Relaxed surfaces of Al2CS (R-3m)

Miller indices refer to the conventional cell with roughly a = 3.4 Å, c = 35.9 Å. A slab's termination, or an adsorbate's site, needn't be the most stable one. Unless it was free, the lattice is the bulk crystal's, which may come from another functional.

A (0001) slab (4 Al, 2 C and 2 S atoms), relaxed in r2SCAN:
8
Lattice="3.4976 0 0 -1.7488 3.029 0 0 0 22.3764" pbc="T T F"
S 0 0 6.96
Al 1.749 1.01 8.03
C 1.749 1.01 9.961
Al 0 2.019 10.31
Al 1.749 1.01 12.066
C 0 2.019 12.415
Al 0 2.019 14.347
S 0 0 15.416
